Relaxed structures from a DFT study of an adlayer of atomic C on Si-terminated PtSi(011) (axes b < a < c)

They can include metastable forms and reference structures, such as a clean host or a free molecule. Learned potentials proposed many of the starting structures, and made any amorphous part.

A slab (CPt48Si48), relaxed in rev-vdW-DF2 with the first 48 atoms held:
97
Lattice="13.2958 0 0 -5.9615 11.8844 0 0 0 22.5" pbc="T T F"
Si 6.135 1.099 6
Si 12.101 1.52 6
Si 1.321 4.07 6
Si 7.286 4.491 6
Si -3.494 7.041 6
Si 2.472 7.462 6
Si 4.988 10.012 6
Si -2.342 10.433 6
Pt 3.877 0.831 6.859
Pt 8.06 2.352 6.859
Pt -0.938 3.802 6.859
Pt 3.245 5.323 6.859
Pt 7.544 6.773 6.859
Pt -1.569 8.294 6.859
Pt 2.729 9.744 6.859
Pt 6.912 11.265 6.859
Pt 10.164 0.376 7.21
Pt 1.167 1.826 7.21
Pt 5.35 3.347 7.21
Pt 9.648 4.797 7.21
Pt 0.535 6.318 7.21
Pt 4.834 7.768 7.21
Pt -4.279 9.289 7.21
Pt 0.019 10.739 7.21
Si 7.906 0.108 8.069
Si 10.422 2.658 8.069
Si 3.091 3.079 8.069
Si 5.607 5.629 8.069
Si -1.723 6.051 8.069
Si 0.793 8.601 8.069
Si 6.758 9.022 8.069
Si -4.021 11.572 8.069
Si 4.608 0.151 9.099
Si 7.124 2.701 9.099
Si -0.206 3.122 9.099
Si 2.31 5.672 9.099
Si 8.275 6.093 9.099
Si -2.505 8.643 9.099
Si 3.461 9.065 9.099
Si 5.977 11.615 9.099
Pt 0.567 0.984 9.958
Pt 4.866 2.433 9.958
Pt 9.049 3.955 9.958
Pt 0.051 5.405 9.958
Pt 4.234 6.926 9.958
Pt 8.533 8.376 9.958
Pt -0.58 9.897 9.958
Pt 3.719 11.347 9.958
Pt 6.935 0.478 10.253
Pt 11.168 1.953 10.292
Pt 2.139 3.45 10.266
Pt 6.362 4.941 10.269
Pt -2.681 6.41 10.253
Pt 1.519 7.905 10.256
Pt 5.817 9.385 10.258
Pt -3.264 10.878 10.261
Si 2.827 1.305 11.11
Si 8.939 1.647 11.116
Si -1.968 4.272 11.129
Si 4.131 4.609 11.125
Si 6.527 7.239 11.117
Si 1.743 10.21 11.057
Si 7.801 10.554 11.126
Si -0.721 7.589 11.16
Si 3.256 7.135 12.249
Si -0.465 1.229 12.31
Si 5.507 1.693 12.26
Si 8.084 4.222 12.287
Si 0.698 4.623 12.291
Si 9.238 7.615 12.303
Si -1.602 10.172 12.297
Si 4.414 10.543 12.281
Pt 0.379 11.425 12.919
Pt 1.514 2.45 13.04
Pt 0.885 6.917 13.049
Pt 5.266 8.35 13.019
Pt 5.739 3.968 13.052
Pt 10.062 5.454 13.054
Pt 2.495 9.274 13.101
Pt -3.912 9.91 13.066
Pt 3.531 0.461 13.192
Pt 10.529 0.917 13.19
Pt 7.87 1.956 13.2
Pt -1.262 3.388 13.218
Pt 3.02 4.881 13.204
Pt 7.284 6.368 13.197
Pt 6.701 10.82 13.212
Pt -1.767 7.931 13.324
Si 4.98 6.123 14.142
Si 2.565 11.642 14.136
Si 1.277 0.2 14.192
Si 3.812 2.729 14.156
Si 9.775 3.195 14.196
Si -1.001 5.684 14.176
Si 7.492 8.659 14.184
Si 0.243 9.093 14.189
C 1.332 10.438 14.756

A slab (CPt48Si48), relaxed in rev-vdW-DF2 with the first 48 atoms held:
97
Lattice="13.2958 0 0 -5.9615 11.8844 0 0 0 22.5" pbc="T T F"
Si 6.135 1.099 6
Si 12.101 1.52 6
Si 1.321 4.07 6
Si 7.286 4.491 6
Si -3.494 7.041 6
Si 2.472 7.462 6
Si 4.988 10.012 6
Si -2.342 10.433 6
Pt 3.877 0.831 6.859
Pt 8.06 2.352 6.859
Pt -0.938 3.802 6.859
Pt 3.245 5.323 6.859
Pt 7.544 6.773 6.859
Pt -1.569 8.294 6.859
Pt 2.729 9.744 6.859
Pt 6.912 11.265 6.859
Pt 10.164 0.376 7.21
Pt 1.167 1.826 7.21
Pt 5.35 3.347 7.21
Pt 9.648 4.797 7.21
Pt 0.535 6.318 7.21
Pt 4.834 7.768 7.21
Pt -4.279 9.289 7.21
Pt 0.019 10.739 7.21
Si 7.906 0.108 8.069
Si 10.422 2.658 8.069
Si 3.091 3.079 8.069
Si 5.607 5.629 8.069
Si -1.723 6.051 8.069
Si 0.793 8.601 8.069
Si 6.758 9.022 8.069
Si -4.021 11.572 8.069
Si 4.608 0.151 9.099
Si 7.124 2.701 9.099
Si -0.206 3.122 9.099
Si 2.31 5.672 9.099
Si 8.275 6.093 9.099
Si -2.505 8.643 9.099
Si 3.461 9.065 9.099
Si 5.977 11.615 9.099
Pt 0.567 0.984 9.958
Pt 4.866 2.433 9.958
Pt 9.049 3.955 9.958
Pt 0.051 5.405 9.958
Pt 4.234 6.926 9.958
Pt 8.533 8.376 9.958
Pt -0.58 9.897 9.958
Pt 3.719 11.347 9.958
Pt 6.984 0.491 10.219
Pt 11.177 1.968 10.264
Pt 2.14 3.436 10.272
Pt 6.353 4.944 10.276
Pt -2.68 6.416 10.258
Pt 1.547 7.915 10.286
Pt 5.797 9.387 10.255
Pt -3.269 10.898 10.287
Si 8.945 1.659 11.12
Si -1.974 4.273 11.128
Si 4.114 4.626 11.124
Si 6.494 7.252 11.125
Si -0.682 7.564 11.118
Si 1.73 10.216 11.114
Si 7.767 10.572 11.111
Si 2.856 1.285 11.215
Si 5.495 1.753 12.245
Si -1.709 9.997 12.223
Si -0.446 1.217 12.279
Si 8.018 4.242 12.281
Si 0.711 4.602 12.289
Si 3.177 7.199 12.296
Si 9.16 7.545 12.296
Si 4.306 10.565 12.342
Pt 0.502 11.562 12.837
Pt 10.514 0.986 13.044
Pt 1.559 2.391 13.041
Pt 10.004 5.366 13.042
Pt 5.147 8.398 13.04
Pt -4.015 9.862 12.975
Pt 5.688 3.972 13.096
Pt 0.869 6.889 13.051
Pt 7.872 2.02 13.205
Pt -1.23 3.378 13.198
Pt 3.004 4.889 13.204
Pt 7.186 6.379 13.21
Pt -1.824 7.729 13.178
Pt 6.646 10.839 13.2
Pt 2.291 9.372 13.279
Pt 3.576 0.378 13.447
C -1.042 10.72 13.919
Si 1.231 0.214 14.246
Si 3.79 2.737 14.214
Si 9.796 3.163 14.18
Si -0.988 5.639 14.193
Si 4.91 6.162 14.197
Si 7.424 8.671 14.166
Si -0.043 9.167 14.227
Si 2.602 11.675 14.189

A slab (C4Pt48Si48), relaxed in rev-vdW-DF2 with the first 48 atoms held:
100
Lattice="13.2958 0 0 -5.9615 11.8844 0 0 0 22.5" pbc="T T F"
Si 6.135 1.099 6
Si 12.101 1.52 6
Si 1.321 4.07 6
Si 7.286 4.491 6
Si -3.494 7.041 6
Si 2.472 7.462 6
Si 4.988 10.012 6
Si -2.342 10.433 6
Pt 3.877 0.831 6.859
Pt 8.06 2.352 6.859
Pt -0.938 3.802 6.859
Pt 3.245 5.323 6.859
Pt 7.544 6.773 6.859
Pt -1.569 8.294 6.859
Pt 2.729 9.744 6.859
Pt 6.912 11.265 6.859
Pt 10.164 0.376 7.21
Pt 1.167 1.826 7.21
Pt 5.35 3.347 7.21
Pt 9.648 4.797 7.21
Pt 0.535 6.318 7.21
Pt 4.834 7.768 7.21
Pt -4.279 9.289 7.21
Pt 0.019 10.739 7.21
Si 7.906 0.108 8.069
Si 10.422 2.658 8.069
Si 3.091 3.079 8.069
Si 5.607 5.629 8.069
Si -1.723 6.051 8.069
Si 0.793 8.601 8.069
Si 6.758 9.022 8.069
Si -4.021 11.572 8.069
Si 4.608 0.151 9.099
Si 7.124 2.701 9.099
Si -0.206 3.122 9.099
Si 2.31 5.672 9.099
Si 8.275 6.093 9.099
Si -2.505 8.643 9.099
Si 3.461 9.065 9.099
Si 5.977 11.615 9.099
Pt 0.567 0.984 9.958
Pt 4.866 2.433 9.958
Pt 9.049 3.955 9.958
Pt 0.051 5.405 9.958
Pt 4.234 6.926 9.958
Pt 8.533 8.376 9.958
Pt -0.58 9.897 9.958
Pt 3.719 11.347 9.958
Pt 6.949 0.463 10.261
Pt 11.168 1.963 10.262
Pt 2.132 3.442 10.263
Pt 6.361 4.935 10.263
Pt -2.679 6.405 10.262
Pt 1.539 7.905 10.261
Pt 5.8 9.384 10.263
Pt -3.267 10.877 10.263
Si 2.843 1.302 11.106
Si 8.905 1.689 11.136
Si -1.91 4.26 11.136
Si 4.13 4.61 11.106
Si 6.51 7.244 11.106
Si -0.724 7.631 11.136
Si 1.758 10.202 11.135
Si 7.797 10.552 11.106
Si -0.406 1.216 12.244
Si 5.51 1.668 12.244
Si 3.261 7.159 12.243
Si 9.178 7.61 12.243
Si 8.038 4.185 12.317
Si 0.711 4.604 12.317
Si -1.591 10.128 12.317
Si 4.377 10.547 12.317
Pt 10.621 0.975 12.909
Pt 9.979 5.474 12.91
Pt 0.991 6.918 12.908
Pt 0.351 11.415 12.907
Pt 1.531 2.417 13.035
Pt 5.715 3.937 13.035
Pt 5.197 8.359 13.034
Pt -3.914 9.879 13.034
Pt 3.528 0.422 13.18
Pt 3.036 4.828 13.18
Pt 7.195 6.364 13.18
Pt 6.703 10.771 13.18
Pt 7.863 1.967 13.276
Pt -1.193 3.453 13.276
Pt -1.766 7.911 13.277
Pt 2.474 9.396 13.276
Si 1.267 0.148 14.162
Si 3.805 2.684 14.162
Si 4.934 6.09 14.161
Si 7.472 8.626 14.161
Si 9.831 2.686 14.462
Si -1.432 5.534 14.46
Si 0.202 8.629 14.46
Si 2.234 11.478 14.461
C 9.348 0.95 14.798
C 10.527 4.324 14.799
C -0.282 6.893 14.796
C 0.9 10.267 14.796

A slab (C4Pt48Si48), relaxed in rev-vdW-DF2 with the first 48 atoms held:
100
Lattice="13.2958 0 0 -5.9615 11.8844 0 0 0 22.5" pbc="T T F"
Si 6.135 1.099 6
Si 12.101 1.52 6
Si 1.321 4.07 6
Si 7.286 4.491 6
Si -3.494 7.041 6
Si 2.472 7.462 6
Si 4.988 10.012 6
Si -2.342 10.433 6
Pt 3.877 0.831 6.859
Pt 8.06 2.352 6.859
Pt -0.938 3.802 6.859
Pt 3.245 5.323 6.859
Pt 7.544 6.773 6.859
Pt -1.569 8.294 6.859
Pt 2.729 9.744 6.859
Pt 6.912 11.265 6.859
Pt 10.164 0.376 7.21
Pt 1.167 1.826 7.21
Pt 5.35 3.347 7.21
Pt 9.648 4.797 7.21
Pt 0.535 6.318 7.21
Pt 4.834 7.768 7.21
Pt -4.279 9.289 7.21
Pt 0.019 10.739 7.21
Si 7.906 0.108 8.069
Si 10.422 2.658 8.069
Si 3.091 3.079 8.069
Si 5.607 5.629 8.069
Si -1.723 6.051 8.069
Si 0.793 8.601 8.069
Si 6.758 9.022 8.069
Si -4.021 11.572 8.069
Si 4.608 0.151 9.099
Si 7.124 2.701 9.099
Si -0.206 3.122 9.099
Si 2.31 5.672 9.099
Si 8.275 6.093 9.099
Si -2.505 8.643 9.099
Si 3.461 9.065 9.099
Si 5.977 11.615 9.099
Pt 0.567 0.984 9.958
Pt 4.866 2.433 9.958
Pt 9.049 3.955 9.958
Pt 0.051 5.405 9.958
Pt 4.234 6.926 9.958
Pt 8.533 8.376 9.958
Pt -0.58 9.897 9.958
Pt 3.719 11.347 9.958
Pt 6.957 0.473 10.237
Pt 11.154 1.968 10.22
Pt 5.796 9.386 10.246
Pt 2.12 3.452 10.251
Pt 6.353 4.913 10.297
Pt -2.676 6.406 10.262
Pt 1.548 7.903 10.269
Pt -3.298 10.87 10.263
Si 2.894 1.297 11.039
Si -1.918 4.253 11.097
Si 4.123 4.625 11.107
Si 6.495 7.252 11.121
Si -0.703 7.619 11.108
Si 1.805 10.197 11.132
Si 8.921 1.625 11.185
Si 7.749 10.559 11.157
Si 3.283 7.238 12.249
Si -1.617 10.075 12.245
Si -0.396 1.263 12.261
Si 5.546 1.662 12.254
Si 0.733 4.665 12.272
Si 9.132 7.607 12.251
Si 7.947 4.158 12.353
Si 4.336 10.671 12.456
Pt 0.368 11.361 12.798
Pt 10.638 1.091 12.936
Pt 1.574 2.501 12.905
Pt 9.918 5.43 12.886
Pt 1.025 6.943 12.927
Pt -3.973 9.889 13.046
Pt 3.592 0.358 13.084
Pt 5.198 8.478 13.052
Pt -1.157 3.501 13.222
Pt 3.098 4.916 13.201
Pt 7.137 6.36 13.208
Pt -1.812 7.859 13.193
Pt 5.698 3.853 13.26
Pt 2.454 9.43 13.311
Pt 6.699 10.902 13.316
Pt 7.87 1.888 13.371
Si 3.729 2.701 14.147
Si 1.36 0.172 14.214
Si 9.828 2.974 14.173
Si 4.906 6.216 14.211
Si 7.447 8.639 14.157
Si -1.382 5.599 14.406
Si 0.113 8.618 14.411
C 0.754 10.272 14.665
Si 2.046 11.553 14.698
C 2.484 1.504 14.755
C 10.605 4.43 14.858
C -0.236 6.902 14.855

A slab (C8Pt48Si48), relaxed in rev-vdW-DF2 with the first 48 atoms held:
104
Lattice="13.2958 0 0 -5.9615 11.8844 0 0 0 22.5" pbc="T T F"
Si 6.135 1.099 6
Si 12.101 1.52 6
Si 1.321 4.07 6
Si 7.286 4.491 6
Si -3.494 7.041 6
Si 2.472 7.462 6
Si 4.988 10.012 6
Si -2.342 10.433 6
Pt 3.877 0.831 6.859
Pt 8.06 2.352 6.859
Pt -0.938 3.802 6.859
Pt 3.245 5.323 6.859
Pt 7.544 6.773 6.859
Pt -1.569 8.294 6.859
Pt 2.729 9.744 6.859
Pt 6.912 11.265 6.859
Pt 10.164 0.376 7.21
Pt 1.167 1.826 7.21
Pt 5.35 3.347 7.21
Pt 9.648 4.797 7.21
Pt 0.535 6.318 7.21
Pt 4.834 7.768 7.21
Pt -4.279 9.289 7.21
Pt 0.019 10.739 7.21
Si 7.906 0.108 8.069
Si 10.422 2.658 8.069
Si 3.091 3.079 8.069
Si 5.607 5.629 8.069
Si -1.723 6.051 8.069
Si 0.793 8.601 8.069
Si 6.758 9.022 8.069
Si -4.021 11.572 8.069
Si 4.608 0.151 9.099
Si 7.124 2.701 9.099
Si -0.206 3.122 9.099
Si 2.31 5.672 9.099
Si 8.275 6.093 9.099
Si -2.505 8.643 9.099
Si 3.461 9.065 9.099
Si 5.977 11.615 9.099
Pt 0.567 0.984 9.958
Pt 4.866 2.433 9.958
Pt 9.049 3.955 9.958
Pt 0.051 5.405 9.958
Pt 4.234 6.926 9.958
Pt 8.533 8.376 9.958
Pt -0.58 9.897 9.958
Pt 3.719 11.347 9.958
Pt 6.948 0.461 10.262
Pt 11.166 1.96 10.262
Pt 2.134 3.432 10.262
Pt 6.352 4.931 10.262
Pt -2.681 6.403 10.262
Pt 1.537 7.903 10.262
Pt 5.801 9.374 10.262
Pt -3.277 10.873 10.262
Si 2.904 1.288 11.126
Si 8.905 1.687 11.127
Si -1.912 4.259 11.127
Si 4.091 4.658 11.127
Si 6.57 7.23 11.126
Si -0.725 7.63 11.126
Si 1.755 10.202 11.127
Si 7.758 10.6 11.126
Si -0.418 1.202 12.266
Si 5.503 1.652 12.266
Si 8.065 4.174 12.266
Si 0.688 4.622 12.266
Si 3.249 7.144 12.266
Si 9.17 7.594 12.266
Si -1.565 10.116 12.266
Si 4.354 10.565 12.266
Pt 10.608 0.966 12.896
Pt 1.495 2.487 12.896
Pt 5.794 3.938 12.897
Pt 9.977 5.459 12.896
Pt 0.979 6.908 12.895
Pt 5.161 8.429 12.896
Pt -3.835 9.88 12.897
Pt 0.348 11.401 12.896
Pt 3.58 0.487 13.262
Pt 7.885 1.933 13.262
Pt -1.234 3.457 13.263
Pt 3.07 4.903 13.263
Pt 7.248 6.43 13.262
Pt -1.744 7.876 13.263
Pt 2.432 9.399 13.263
Pt 6.737 10.845 13.262
Si 3.377 2.55 14.47
Si 9.819 2.677 14.47
Si -1.436 5.519 14.469
Si 5.003 5.648 14.47
Si 7.044 8.492 14.469
Si 0.191 8.619 14.469
Si 2.231 11.462 14.47
Si -4.626 11.59 14.47
C 9.354 0.931 14.8
C 2.027 1.349 14.8
C 4.542 3.901 14.801
C 10.506 4.322 14.801
C -0.276 6.874 14.799
C 5.694 7.292 14.799
C 8.208 9.844 14.8
C 0.877 10.266 14.8

A slab (C8Pt48Si48), relaxed in rev-vdW-DF2 with the first 48 atoms held:
104
Lattice="13.2958 0 0 -5.9615 11.8844 0 0 0 22.5" pbc="T T F"
Si 6.135 1.099 6
Si 12.101 1.52 6
Si 1.321 4.07 6
Si 7.286 4.491 6
Si -3.494 7.041 6
Si 2.472 7.462 6
Si 4.988 10.012 6
Si -2.342 10.433 6
Pt 3.877 0.831 6.859
Pt 8.06 2.352 6.859
Pt -0.938 3.802 6.859
Pt 3.245 5.323 6.859
Pt 7.544 6.773 6.859
Pt -1.569 8.294 6.859
Pt 2.729 9.744 6.859
Pt 6.912 11.265 6.859
Pt 10.164 0.376 7.21
Pt 1.167 1.826 7.21
Pt 5.35 3.347 7.21
Pt 9.648 4.797 7.21
Pt 0.535 6.318 7.21
Pt 4.834 7.768 7.21
Pt -4.279 9.289 7.21
Pt 0.019 10.739 7.21
Si 7.906 0.108 8.069
Si 10.422 2.658 8.069
Si 3.091 3.079 8.069
Si 5.607 5.629 8.069
Si -1.723 6.051 8.069
Si 0.793 8.601 8.069
Si 6.758 9.022 8.069
Si -4.021 11.572 8.069
Si 4.608 0.151 9.099
Si 7.124 2.701 9.099
Si -0.206 3.122 9.099
Si 2.31 5.672 9.099
Si 8.275 6.093 9.099
Si -2.505 8.643 9.099
Si 3.461 9.065 9.099
Si 5.977 11.615 9.099
Pt 0.567 0.984 9.958
Pt 4.866 2.433 9.958
Pt 9.049 3.955 9.958
Pt 0.051 5.405 9.958
Pt 4.234 6.926 9.958
Pt 8.533 8.376 9.958
Pt -0.58 9.897 9.958
Pt 3.719 11.347 9.958
Pt 11.169 1.962 10.215
Pt 6.355 4.933 10.214
Pt 1.54 7.904 10.215
Pt -3.274 10.875 10.214
Pt 6.949 0.444 10.279
Pt 2.135 3.415 10.28
Pt -2.679 6.386 10.279
Pt 5.802 9.357 10.279
Si 8.886 1.7 11.072
Si 4.072 4.672 11.073
Si -0.743 7.643 11.073
Si 7.738 10.614 11.072
Si 2.909 1.277 11.172
Si -1.904 4.248 11.171
Si 6.577 7.219 11.172
Si 1.763 10.19 11.172
Si -0.426 1.276 12.299
Si 5.555 1.603 12.255
Si 8.056 4.247 12.298
Si 0.742 4.574 12.255
Si 3.241 7.218 12.299
Si 9.223 7.545 12.255
Si -1.574 10.189 12.299
Si 4.408 10.516 12.255
Pt 10.564 0.928 12.753
Pt 5.75 3.899 12.753
Pt 0.936 6.871 12.753
Pt -3.879 9.842 12.753
Pt 1.602 2.458 13.034
Pt 10.084 5.43 13.033
Pt 5.27 8.4 13.033
Pt 0.455 11.372 13.033
Pt 7.865 1.915 13.219
Pt 3.051 4.885 13.219
Pt -1.764 7.857 13.22
Pt 6.718 10.828 13.219
Pt 3.669 0.48 13.319
Pt -1.145 3.451 13.318
Pt 7.337 6.422 13.319
Pt 2.522 9.393 13.319
C 0.531 0.751 13.857
C 9.013 3.722 13.857
C 4.198 6.692 13.857
C -0.617 9.664 13.857
C 9.369 0.997 14.571
Si 3.482 2.54 14.59
C 4.554 3.967 14.571
Si -1.331 5.511 14.587
C -0.261 6.939 14.572
Si 7.15 8.482 14.589
C 8.221 9.91 14.571
Si 2.336 11.454 14.589
Si 10.238 2.628 14.681
Si 5.423 5.599 14.681
Si 0.609 8.571 14.681
Si -4.206 11.542 14.681

A slab (C9Pt48Si48), relaxed in rev-vdW-DF2 with the first 48 atoms held:
105
Lattice="13.2958 0 0 -5.9615 11.8844 0 0 0 22.5" pbc="T T F"
Si 6.135 1.099 6
Si 12.101 1.52 6
Si 1.321 4.07 6
Si 7.286 4.491 6
Si -3.494 7.041 6
Si 2.472 7.462 6
Si 4.988 10.012 6
Si -2.342 10.433 6
Pt 3.877 0.831 6.859
Pt 8.06 2.352 6.859
Pt -0.938 3.802 6.859
Pt 3.245 5.323 6.859
Pt 7.544 6.773 6.859
Pt -1.569 8.294 6.859
Pt 2.729 9.744 6.859
Pt 6.912 11.265 6.859
Pt 10.164 0.376 7.21
Pt 1.167 1.826 7.21
Pt 5.35 3.347 7.21
Pt 9.648 4.797 7.21
Pt 0.535 6.318 7.21
Pt 4.834 7.768 7.21
Pt -4.279 9.289 7.21
Pt 0.019 10.739 7.21
Si 7.906 0.108 8.069
Si 10.422 2.658 8.069
Si 3.091 3.079 8.069
Si 5.607 5.629 8.069
Si -1.723 6.051 8.069
Si 0.793 8.601 8.069
Si 6.758 9.022 8.069
Si -4.021 11.572 8.069
Si 4.608 0.151 9.099
Si 7.124 2.701 9.099
Si -0.206 3.122 9.099
Si 2.31 5.672 9.099
Si 8.275 6.093 9.099
Si -2.505 8.643 9.099
Si 3.461 9.065 9.099
Si 5.977 11.615 9.099
Pt 0.567 0.984 9.958
Pt 4.866 2.433 9.958
Pt 9.049 3.955 9.958
Pt 0.051 5.405 9.958
Pt 4.234 6.926 9.958
Pt 8.533 8.376 9.958
Pt -0.58 9.897 9.958
Pt 3.719 11.347 9.958
Pt -3.294 10.873 10.24
Pt 6.971 0.454 10.286
Pt 11.169 1.958 10.262
Pt 2.129 3.437 10.256
Pt 6.358 4.934 10.262
Pt -2.691 6.394 10.251
Pt 1.535 7.904 10.274
Pt 5.799 9.374 10.264
Si 2.895 1.304 11.119
Si 8.915 1.69 11.126
Si -1.911 4.253 11.13
Si 4.093 4.661 11.124
Si 6.58 7.226 11.126
Si -0.737 7.619 11.126
Si 1.761 10.197 11.142
Si 7.743 10.604 11.126
Si -1.588 10.194 12.241
Si 4.377 10.558 12.25
Si -0.429 1.217 12.267
Si 5.534 1.638 12.283
Si 8.084 4.154 12.28
Si 0.687 4.662 12.284
Si 3.236 7.152 12.271
Si 9.183 7.581 12.258
Pt 10.594 0.964 12.897
Pt 1.465 2.516 12.909
Pt 5.81 3.939 12.9
Pt 9.988 5.437 12.902
Pt 0.937 6.949 12.905
Pt 5.207 8.406 12.878
Pt -3.85 9.881 12.873
Pt 0.44 11.384 12.989
Pt 3.602 0.509 13.23
Pt 3.071 4.906 13.249
Pt 2.511 9.419 13.234
Pt 7.877 1.903 13.256
Pt -1.233 3.471 13.28
Pt 7.274 6.423 13.265
Pt -1.797 7.82 13.263
Pt 6.731 10.86 13.267
C -0.667 9.604 13.756
Si 3.366 2.57 14.457
Si 9.803 2.641 14.495
Si -1.401 5.541 14.495
Si 5.003 5.647 14.465
Si 7.068 8.482 14.469
Si -4.62 11.608 14.459
C 9.294 0.882 14.736
C -0.304 6.987 14.717
Si 2.221 11.301 14.734
C 2.046 1.351 14.813
C 4.556 3.898 14.805
C 10.529 4.306 14.781
C 5.703 7.291 14.784
Si 0.505 8.694 14.817
C 8.214 9.856 14.768
C 1.858 9.699 15.485

A slab (C9Pt48Si48), relaxed in rev-vdW-DF2 with the first 48 atoms held:
105
Lattice="13.2958 0 0 -5.9615 11.8844 0 0 0 22.5" pbc="T T F"
Si 6.135 1.099 6
Si 12.101 1.52 6
Si 1.321 4.07 6
Si 7.286 4.491 6
Si -3.494 7.041 6
Si 2.472 7.462 6
Si 4.988 10.012 6
Si -2.342 10.433 6
Pt 3.877 0.831 6.859
Pt 8.06 2.352 6.859
Pt -0.938 3.802 6.859
Pt 3.245 5.323 6.859
Pt 7.544 6.773 6.859
Pt -1.569 8.294 6.859
Pt 2.729 9.744 6.859
Pt 6.912 11.265 6.859
Pt 10.164 0.376 7.21
Pt 1.167 1.826 7.21
Pt 5.35 3.347 7.21
Pt 9.648 4.797 7.21
Pt 0.535 6.318 7.21
Pt 4.834 7.768 7.21
Pt -4.279 9.289 7.21
Pt 0.019 10.739 7.21
Si 7.906 0.108 8.069
Si 10.422 2.658 8.069
Si 3.091 3.079 8.069
Si 5.607 5.629 8.069
Si -1.723 6.051 8.069
Si 0.793 8.601 8.069
Si 6.758 9.022 8.069
Si -4.021 11.572 8.069
Si 4.608 0.151 9.099
Si 7.124 2.701 9.099
Si -0.206 3.122 9.099
Si 2.31 5.672 9.099
Si 8.275 6.093 9.099
Si -2.505 8.643 9.099
Si 3.461 9.065 9.099
Si 5.977 11.615 9.099
Pt 0.567 0.984 9.958
Pt 4.866 2.433 9.958
Pt 9.049 3.955 9.958
Pt 0.051 5.405 9.958
Pt 4.234 6.926 9.958
Pt 8.533 8.376 9.958
Pt -0.58 9.897 9.958
Pt 3.719 11.347 9.958
Pt 5.781 9.364 10.245
Pt 6.968 0.466 10.261
Pt 11.17 1.949 10.261
Pt 2.121 3.441 10.251
Pt 6.333 4.929 10.279
Pt -2.67 6.411 10.252
Pt 1.56 7.914 10.291
Pt -3.287 10.882 10.296
Si 7.746 10.578 11.049
Si 2.884 1.323 11.133
Si -1.895 4.232 11.137
Si 4.06 4.676 11.135
Si 6.557 7.229 11.137
Si -0.688 7.608 11.077
Si 8.916 1.685 11.157
Si 1.784 10.22 11.161
Si -1.485 10.496 12.12
Si 7.957 4.12 12.226
Si -0.383 1.172 12.267
Si 5.52 1.67 12.285
Si 0.679 4.709 12.303
Si 3.205 7.19 12.291
Si 9.112 7.583 12.283
Si 4.4 10.595 12.27
Pt 9.876 5.256 12.77
Pt 10.656 0.986 12.908
Pt 1.456 2.535 12.91
Pt 5.732 3.957 12.925
Pt 5.163 8.451 12.891
Pt 0.55 11.522 12.949
Pt 0.908 7.051 12.981
Pt -1.924 7.463 13.077
Pt 6.887 10.79 13.209
Pt 3.567 0.576 13.27
Pt 7.945 1.979 13.317
Pt -1.198 3.457 13.309
Pt 3.015 4.95 13.262
Pt 7.224 6.441 13.286
Pt 2.488 9.44 13.3
Pt -3.523 9.761 13.499
C -1.497 9.401 13.58
Si 3.301 2.638 14.508
Si 9.876 2.701 14.497
Si -1.391 5.526 14.476
Si 4.949 5.688 14.49
Si 7.028 8.491 14.513
Si -0.014 8.857 14.546
Si 2.366 11.469 14.571
Si -4.65 11.598 14.565
C -0.374 7.028 14.739
C 9.457 0.954 14.831
C 2.036 1.359 14.812
C 4.518 3.942 14.844
C 10.493 4.381 14.755
C 5.662 7.315 14.809
C 1.093 10.247 14.902
C 8.15 9.851 14.962

A slab (C10Pt48Si48), relaxed in rev-vdW-DF2 with the first 48 atoms held:
106
Lattice="13.2958 0 0 -5.9615 11.8844 0 0 0 22.5" pbc="T T F"
Si 6.135 1.099 6
Si 12.101 1.52 6
Si 1.321 4.07 6
Si 7.286 4.491 6
Si -3.494 7.041 6
Si 2.472 7.462 6
Si 4.988 10.012 6
Si -2.342 10.433 6
Pt 3.877 0.831 6.859
Pt 8.06 2.352 6.859
Pt -0.938 3.802 6.859
Pt 3.245 5.323 6.859
Pt 7.544 6.773 6.859
Pt -1.569 8.294 6.859
Pt 2.729 9.744 6.859
Pt 6.912 11.265 6.859
Pt 10.164 0.376 7.21
Pt 1.167 1.826 7.21
Pt 5.35 3.347 7.21
Pt 9.648 4.797 7.21
Pt 0.535 6.318 7.21
Pt 4.834 7.768 7.21
Pt -4.279 9.289 7.21
Pt 0.019 10.739 7.21
Si 7.906 0.108 8.069
Si 10.422 2.658 8.069
Si 3.091 3.079 8.069
Si 5.607 5.629 8.069
Si -1.723 6.051 8.069
Si 0.793 8.601 8.069
Si 6.758 9.022 8.069
Si -4.021 11.572 8.069
Si 4.608 0.151 9.099
Si 7.124 2.701 9.099
Si -0.206 3.122 9.099
Si 2.31 5.672 9.099
Si 8.275 6.093 9.099
Si -2.505 8.643 9.099
Si 3.461 9.065 9.099
Si 5.977 11.615 9.099
Pt 0.567 0.984 9.958
Pt 4.866 2.433 9.958
Pt 9.049 3.955 9.958
Pt 0.051 5.405 9.958
Pt 4.234 6.926 9.958
Pt 8.533 8.376 9.958
Pt -0.58 9.897 9.958
Pt 3.719 11.347 9.958
Pt 6.945 0.444 10.267
Pt 11.147 1.969 10.308
Pt 2.15 3.44 10.322
Pt 6.314 4.945 10.287
Pt -2.677 6.393 10.345
Pt 1.583 7.951 10.297
Pt 5.798 9.37 10.254
Pt -3.255 10.89 10.293
Si 8.861 1.69 11.107
Si 6.551 7.239 11.134
Si -0.628 7.564 11.132
Si 7.782 10.569 11.075
Si 2.965 1.263 11.211
Si -2.027 4.251 11.199
Si 3.994 4.741 11.225
Si 1.803 10.255 11.268
Si -1.655 9.849 12.121
Si -0.376 1.098 12.244
Si 7.903 4.231 12.178
Si 0.52 4.418 12.154
Si 4.564 10.69 12.175
Si 5.413 1.705 12.29
Si 3.207 7.254 12.336
Si 9.135 7.441 12.282
Pt 1.602 2.415 12.918
Pt 5.619 3.998 12.878
Pt 5.175 8.465 12.905
Pt -3.89 9.803 12.854
Pt 6.851 0.082 13.122
Pt -1.3 3.055 13.105
Pt -1.924 7.568 13.113
Pt 1.01 7.732 13.086
Pt 9.896 5.136 13.224
Pt 8.582 2.315 13.332
Pt 7.222 6.404 13.284
Pt 6.845 10.831 13.266
Pt 2.752 9.847 13.443
C -0.818 10.782 13.438
Pt 3.62 0.41 13.469
Pt 2.923 5.049 13.461
C 0.856 5.644 13.476
Pt 10.721 0.522 13.871
Si -0.65 5.973 14.526
Si 7.085 8.481 14.488
Si -4.542 11.571 14.536
Si 3.411 2.514 14.595
Si 4.932 5.707 14.55
Si 0.053 9.603 14.593
C -0.452 7.83 14.742
Si 10.343 3.141 14.834
C 4.575 3.903 14.804
C -1.845 4.57 14.756
C 5.7 7.328 14.82
C 8.336 9.782 14.783
Si 8.58 0.192 14.882
C 1.908 1.443 14.857
C 1.502 10.678 14.988
C 9.477 1.662 15.397
